Relaxed structures from a DFT study of interstitial O near the interface of amorphous Al2O3 on amorphous InGaZnO4

They can include metastable forms and reference structures, such as a clean host or a free molecule. Learned potentials proposed many of the starting structures, and made any amorphous part.

A periodic cell (Al104Ga40In40O317Zn40, charge -2), relaxed in HSE06:
541
Lattice="11 11 0 -11 11 0 0 0 25.6374" pbc="T T T"
O -3.417 9.471 0.225
O 7.581 9.457 0.197
O 0.267 9.906 0.225
O 0.264 20.896 0.199
Ga -2.693 3.753 0.286
Ga -2.703 14.746 0.334
In 2.578 3.942 0.487
In 2.585 14.95 0.483
O -5.289 7.181 0.614
O 5.714 7.17 0.648
Zn 6.93 11.225 0.642
Zn -4.132 11.219 0.662
Zn 3.56 11.542 0.665
Zn -7.453 11.565 0.693
In -7.414 7.528 1.04
In 3.579 7.504 1.045
In -1.586 20.07 1.027
O -2.024 5.322 1.068
In -0.048 6.124 1.126
O 1.392 7.705 1.09
In -1.587 9.074 1.056
O 5.837 14.213 1.15
Ga -5.322 16.276 1.106
O -2.019 16.322 1.101
Ga 5.691 16.306 1.057
O 1.39 18.71 1.091
O -5.13 14.206 1.22
In -0.039 17.131 1.162
O 3.827 5.395 1.258
O 3.839 16.399 1.25
O -7.644 9.788 1.546
O -1.911 2.675 1.576
Zn 0.004 2.862 1.603
O 3.354 9.797 1.552
O -7.973 13.22 1.64
O 3.066 13.206 1.627
O -1.893 13.673 1.611
Zn 0.005 13.87 1.613
O 0.368 0.935 1.687
O 0.405 11.944 1.734
Zn 1.48 9.64 1.804
Zn -9.521 9.661 1.805
O 0.921 4.462 2.144
O 0.941 15.449 2.165
O -5.227 11.306 2.291
O 5.798 11.277 2.291
O 8.796 10.564 2.446
O -1.321 7.505 2.494
O -2.132 10.505 2.54
Ga 5.799 13.098 2.545
O -1.343 18.54 2.495
Ga -5.112 13.1 2.662
O -4.611 5.532 2.839
Zn -2.546 5.787 2.945
O -4.628 16.534 2.889
O -6.688 7.664 3.029
O 4.296 7.699 3.041
Zn -2.549 16.795 2.96
Ga -0.584 11.278 3.127
Ga 10.367 11.278 3.064
In -6.697 9.872 3.439
In 4.276 9.861 3.442
Ga 2.843 13.011 3.425
Zn -2.158 2.845 3.48
O 0.455 9.697 3.474
Ga -8.098 13.033 3.461
Zn -2.074 13.823 3.54
O 0.411 20.726 3.458
O 1.121 6.699 3.636
O 1.042 17.683 3.641
O -3.701 12.952 3.819
O 7.162 13.031 3.775
Ga 1.398 4.856 3.915
Ga -0.203 7.938 3.9
O -6.357 13.634 3.925
O 4.6 13.647 3.867
Ga -0.233 18.982 3.913
O -8.124 11.314 4.034
Zn 5 15.657 3.968
Ga 1.339 15.853 3.957
In 7.37 10.903 4.093
O 2.907 11.329 4.092
Zn -5.947 15.583 4.081
In 6.014 7.302 4.243
O -4.885 9.3 4.208
In -3.57 10.86 4.164
Zn 2.883 18.076 4.168
O 1.627 2.999 4.337
O -1.689 4.514 4.252
Zn 2.916 7.1 4.265
In -4.972 7.281 4.286
O -1.653 15.532 4.265
O -0.904 1.455 4.445
O 6.041 9.363 4.367
O 1.648 13.993 4.37
O 3.242 5.173 4.548
O -0.816 12.417 4.542
O 3.207 16.154 4.522
O -3.088 6.872 5.015
O -8.077 8.786 5.01
Zn -9.376 10.193 5.043
Zn 1.63 10.157 5.025
O -3.097 17.864 4.954
O 3.009 8.821 5.114
O 8.721 10.082 5.474
Ga 5.679 13.394 5.503
O 6.168 15.185 5.513
Zn 0.051 3.03 5.62
O -4.777 15.101 5.589
O -0.339 8.112 5.677
O -2.291 10.163 5.706
Zn 0.109 13.956 5.671
O -0.378 19.13 5.695
O 0.846 4.951 5.815
O -4.795 11.604 5.757
Ga -5.353 13.332 5.831
O 6.567 11.874 5.916
O 0.861 15.93 5.872
In -2.747 4.969 5.96
In -2.717 15.983 5.959
O -5.997 6.847 6.097
O 5.094 6.832 6.1
In 2.775 15.021 6.341
In 2.723 4.107 6.387
In 9.701 11.588 6.45
O -7.092 13.367 6.525
In -2.367 19.23 6.492
In -2.258 8.216 6.619
O 4.111 13.298 6.568
Zn 0.294 6.561 6.706
O 0.896 10.739 6.737
O -10.29 10.762 6.697
In -1.153 11.562 6.692
Zn 0.301 17.585 6.7
In -7.238 8.308 6.86
In 3.914 8.291 6.925
O -1.4 2.659 6.95
O -1.305 13.671 7.039
O -7.308 10.41 7.133
Zn 2.718 11.931 7.121
Zn -8.451 12.021 7.063
O 1.341 2.622 7.183
O 1.463 13.545 7.194
O -1.57 6.23 7.319
O 4.179 10.388 7.297
O -1.578 17.383 7.332
Zn -5.399 5.436 7.386
Zn -5.339 16.415 7.395
O 1.813 7.662 7.565
In -4.386 10.87 7.615
O 1.681 18.748 7.638
O -3.94 8.807 7.733
In 6.366 10.835 7.658
O -3.607 4.468 7.799
O 7.062 8.831 7.768
O -3.523 15.6 7.818
Ga 0.865 9.262 7.884
O -4.908 13.137 7.923
Ga 0.805 20.377 7.946
O 3.984 4.549 7.966
O 3.965 15.485 7.958
O 8.426 11.454 8.158
O -2.508 11.524 8.323
O -0.828 8.838 8.408
In 8.055 13.593 8.504
Ga -6.579 13.75 8.497
In -2.958 13.685 8.54
Ga 4.389 13.736 8.553
O 6.058 12.899 8.651
In 0.194 3.098 8.833
In 0.249 14.077 8.823
O -0.852 20.151 8.759
O -6.813 8.429 8.924
Zn -2.457 5.559 9.003
O 4.21 8.333 9.028
Ga -7.155 10.336 8.981
Zn -2.378 16.662 9
O 3.32 12.17 9.102
O -7.714 12.29 9.089
Ga 3.88 10.222 9.188
O -5.118 6.143 9.251
O 5.938 6.165 9.295
O 1.98 9.766 9.325
O -9.047 9.844 9.375
In -4.716 8.19 9.536
O -5.387 10.637 9.472
O -0.104 12.141 9.536
O -0.084 1.197 9.63
O -1.592 3.82 9.644
Zn 2.269 7.542 9.554
In 6.314 8.184 9.623
O -1.484 14.973 9.61
Zn 2.307 18.713 9.631
O 5.707 10.386 9.79
O 1.69 3.862 10.03
In 9.36 10.945 10
O 1.657 14.964 10.037
Ga -0.944 7.938 10.059
Zn 1.601 11.51 10.09
Zn -9.363 11.609 10.065
O -2.607 7.097 10.176
O 0.515 6.836 10.319
O -6.411 14.462 10.29
O -2.652 18.16 10.259
Ga -0.973 18.992 10.252
Ga 4.745 5.315 10.372
O 4.496 14.475 10.362
Ga 4.725 16.342 10.409
In -1.683 11.213 10.515
Zn 6.125 12.256 10.549
O -3.123 12.969 10.534
O 0.529 18.021 10.49
O 8.076 12.524 10.606
O 3.25 6.424 10.776
O 3.258 17.505 10.794
Zn -4.668 11.765 10.935
Ga 2.973 3.021 11.128
O -0.713 9.407 11.191
Ga 2.847 14.063 11.181
O -3.33 10.43 11.422
O -1.246 20.444 11.416
In 1.212 5.285 11.592
O -5.109 8.429 11.579
In -1.839 14.138 11.644
O -8.753 12.395 11.726
O 2.155 12.439 11.661
In 1.225 16.396 11.658
In -1.845 2.876 11.757
O -7.728 9.342 11.922
O 3.42 9.366 11.853
O 5.455 5.934 12.05
Zn -3.457 6.39 12.003
Ga 4.255 7.518 11.991
Ga -6.692 7.581 12.022
O 5.929 8.483 11.999
Zn -3.478 17.408 11.996
O -5.535 5.924 12.062
O 5.258 12.221 12.241
O -0.028 3.594 12.277
O -5.939 12.363 12.296
O -0.056 14.773 12.292
O -2.837 4.606 12.426
Zn 5.024 10.334 12.413
O 2.89 4.222 12.487
Zn -7.322 11.107 12.521
O 2.828 15.27 12.541
O -2.89 15.685 12.481
O -0.908 12.126 12.556
Ga -3.934 9.322 12.742
O -0.865 1.027 12.851
Ga -1.026 8.957 12.949
O -2.639 7.991 12.958
Ga 0.909 12.275 12.984
Ga 0.925 1.294 13.06
Ga -1.223 20.022 13.225
Ga 2.318 9.114 13.327
O -2.693 18.821 13.301
Zn 4.38 4.879 13.445
O 0.634 8.236 13.44
Ga -8.714 8.935 13.432
Zn 4.355 15.943 13.447
O 3.315 7.368 13.532
O 0.619 5.569 13.624
O 3.344 18.299 13.551
O 0.514 19.319 13.589
Ga -5.053 12.994 13.748
Ga 5.938 13.055 13.693
O -3.213 13.218 13.748
O 7.798 13.203 13.741
O 0.564 16.667 13.709
Ga 6.681 8.465 13.833
O -9.158 10.836 13.848
O 1.489 10.751 13.871
O -4.71 10.338 14.003
O 5.884 14.846 14.015
Al 0.071 3.968 14.064
Al -3.249 4.093 14.063
O 6.231 10.213 14.113
O -5.125 14.822 14.088
Al 0.042 15.033 14.091
Al -3.272 15.095 14.091
O 0.896 13.483 14.323
O 1.04 2.518 14.365
O -1.439 9.989 14.437
Al 0.651 6.936 14.642
In -1.712 12.088 14.709
O 9.509 9.976 14.75
In 9.284 12.102 14.836
Al 0.606 17.985 14.793
O -1.544 3.779 14.851
O -1.59 14.829 14.861
O -3.526 5.564 15.085
O 3.064 9.239 15.127
O -3.548 16.607 15.089
O -7.883 9.17 15.165
Al 3.637 7.514 15.34
O 5.716 7.629 15.261
O 4.127 5.702 15.369
Al -7.263 7.462 15.402
O -5.654 12.439 15.44
O 5.302 12.481 15.378
O 4.086 16.597 15.373
O -0.845 7.227 15.498
O -5.388 7.493 15.49
Al 1.86 10.428 15.624
Al -4.775 10.883 15.633
O 1.969 6.761 15.75
Al -8.965 10.451 15.657
Al 6.155 10.965 15.707
O 1.994 17.764 15.798
O -0.805 18.255 15.788
O 3.097 3.406 15.865
Al -5.193 5.715 15.855
Al -1.211 8.979 15.877
O 3.027 14.354 15.857
Al -5.181 16.694 15.863
Al 1.433 2.531 16.114
O 0.688 4.269 16.101
Al 2.468 5.049 16.107
Al -2.387 6.51 16.097
Al 1.36 13.501 16.073
O 0.648 15.256 16.072
Al 2.453 16.024 16.1
Al -2.405 17.526 16.131
O -3.132 11.293 16.197
O 7.785 11.382 16.244
O -8.717 12.01 16.332
O 2.171 11.967 16.314
Al -1.159 20.008 16.251
O -2.782 8.277 16.386
O 8.144 8.283 16.39
O 0.392 9.65 16.376
O -0.512 12.87 16.444
Al -6.38 13.759 16.441
Al 4.582 13.784 16.429
O 0.546 20.691 16.351
O -0.445 1.887 16.5
Al -1.152 3.599 16.68
Al -1.21 14.561 16.666
O -5.458 9.764 16.797
O 5.501 9.78 16.827
O -5.263 15.118 16.825
O 5.735 15.112 16.82
Al -4.487 8.208 16.883
Al 6.473 8.238 16.954
O -1.989 5.167 17.218
O 8.094 13.863 17.248
O -2.097 16.132 17.227
O 3.95 7.673 17.305
O -2.944 13.793 17.253
O -4.202 6.328 17.411
O -7.097 7.658 17.389
O -4.352 17.41 17.389
Al -3.698 4.396 17.618
O -8.227 10.189 17.732
O 2.682 10.157 17.72
Al -3.725 15.302 17.652
Al -3.093 12.124 17.754
Al 7.881 12.216 17.793
O 2.521 5.217 17.875
Al -6.781 9.296 17.857
Al 4.149 9.324 17.855
O 4.262 12.913 17.922
O 2.493 16.191 17.879
O -6.688 12.957 17.968
O 1.561 2.58 18.079
Al 0.931 9.574 18.094
Al 2.595 12.038 18.141
O 1.505 13.569 18.064
Al 1.041 20.606 18.054
Al -8.33 12.069 18.163
Al 2.726 6.88 18.348
Al 2.674 17.865 18.353
O -0.873 20.117 18.406
O -0.647 3.523 18.516
O -0.697 14.51 18.499
Al -0.104 1.795 18.624
O 1.37 7.943 18.571
Al 1.128 15.291 18.645
O 1.327 18.969 18.573
Al 1.16 4.307 18.662
O -4.286 8.484 18.694
O 6.704 8.502 18.734
O -0.781 9.096 18.686
O -4.502 11.527 18.653
O 6.478 11.568 18.657
O 9.316 11.841 18.747
Al -0.131 12.788 18.66
O -10.148 11.196 18.827
O 0.846 11.209 18.846
O -1.687 11.815 18.769
O 0.103 16.749 18.883
O 0.14 5.751 18.965
Al -1.532 5.048 19.232
Al -3.776 6.801 19.158
Al -1.558 16.053 19.201
Al -3.813 17.792 19.156
Al -0.326 18.442 19.242
Al -0.302 7.445 19.326
O -2.07 17.853 19.309
O -3.5 4.717 19.36
O -2.046 6.832 19.381
O -3.544 15.751 19.351
Al -5.859 12.507 19.488
Al 5.087 12.518 19.468
O -6.442 9.349 19.648
O 4.529 9.36 19.636
Al 9.478 10.313 19.602
Al -1.522 10.319 19.691
Al -4.618 9.956 19.781
Al 6.364 9.987 19.787
O 3.475 6.736 19.95
O -7.658 11.891 19.905
O 3.315 11.89 19.894
O 3.418 17.741 19.963
O -5.065 6.377 20.321
O 0.462 1.909 20.444
O 1.912 4.229 20.351
O 5.956 6.393 20.379
O 5.958 13.809 20.449
O 1.847 15.245 20.357
O -3.017 10.156 20.512
O 7.997 10.171 20.475
O 0.434 12.923 20.456
O -4.997 13.8 20.471
Al -6.164 7.755 20.726
Al 4.847 7.776 20.734
Al -10.025 11.191 20.703
Al 0.959 11.209 20.732
O -8.932 9.753 20.837
Al -4.841 15.623 20.811
Al 6.162 15.625 20.768
O 2.044 9.763 20.867
Al -7.242 10.465 20.943
Al 3.733 10.472 20.946
O -5.423 11.35 20.886
O 5.555 11.361 20.875
O -1.245 15.719 20.93
O -1.219 4.692 20.96
O 0.094 18.483 20.971
O -0.554 21.34 21.036
Al 2.966 5.472 21.065
O 0.105 7.48 21.05
O -0.583 10.423 21.129
Al 2.93 16.469 21.064
O 6.194 8.803 21.446
Al 1.319 2.99 21.471
O -4.798 8.757 21.455
Al 1.282 13.998 21.489
O 4.362 15.576 21.633
O 4.385 4.562 21.654
Al 0.068 5.769 21.818
Al 1.659 8.176 21.788
Al -4.39 12.657 21.829
Al 6.582 12.669 21.8
Al 0.039 16.79 21.784
Al 1.66 19.165 21.751
O -7.391 8.24 21.997
O 3.617 8.255 22
Al -3.418 9.606 22.137
Al 7.594 9.625 22.107
O 1.797 17.279 22.149
O 1.841 6.283 22.152
O 8.246 13.343 22.228
O -3.821 4.86 22.294
O -2.727 13.344 22.264
O -3.807 15.847 22.321
Al -2.144 4.196 22.384
Al -2.114 15.202 22.398
O -10.008 11.448 22.517
O 1 11.489 22.545
O -8.302 13.437 22.507
O 2.682 13.468 22.507
O 0.474 3.981 22.627
O 0.396 14.966 22.634
O -7.14 10.92 22.749
O 3.861 10.939 22.752
Al -0.399 21.223 22.838
Al -0.398 10.257 22.894
Al -6.849 14.347 22.925
Al 4.142 14.372 22.907
O -1.946 9.077 22.993
O 9.052 9.066 22.958
O -4.013 11.097 23.002
O 6.99 11.105 22.984
O -1.207 5.931 23.093
O -5.384 13.383 23.135
O 5.604 13.398 23.114
O -1.224 16.942 23.065
O 0.754 19.842 23.249
O 0.765 8.874 23.28
Al -8.541 11.833 23.299
Al 2.47 11.863 23.312
O -5.968 6.45 23.583
O 5.041 6.452 23.599
Al -6.844 7.92 23.618
Al 4.153 7.914 23.622
Al -4.423 5.763 23.703
Al -1.714 7.461 23.75
Al -5.655 10.842 23.722
Al 5.353 10.828 23.714
Al -4.422 16.743 23.729
Al -1.725 18.459 23.747
Al 8.692 12.714 23.841
Al -2.296 12.736 23.887
O 9.979 11.514 24.14
O -1.689 3.533 24.169
O -3.414 7.165 24.173
O -5.627 9.133 24.233
O 5.369 9.125 24.236
O -1.008 11.536 24.193
O -1.693 14.549 24.22
O -3.415 18.15 24.188
Al 0.099 3.917 24.307
Al 0.094 14.919 24.333
O 2.833 8.048 24.744
O -6.929 14.469 24.689
O 4.06 14.47 24.671
O 2.831 19.047 24.736
Al 1.044 8.395 25.004
O -8.858 11.522 24.957
O 2.147 11.525 24.965
Al -5.278 13.645 25.048
Al 5.715 13.641 25.005
Al 1.041 19.384 24.99
O -4.304 4.607 25.085
O -4.316 15.594 25.117
O 0.998 5.115 25.199
O -0.733 7.664 25.215
Al -4.43 8.224 25.181
Al 6.556 8.203 25.186
O -5.819 11.814 25.205
O 5.198 11.807 25.197
O -3.499 12.951 25.187
O 7.502 12.95 25.154
O 0.993 16.122 25.216
O -0.734 18.651 25.204
O 0.557 2.547 25.3
O 0.583 13.556 25.325
Al 0.427 0.725 25.467
Al 0.441 11.733 25.501
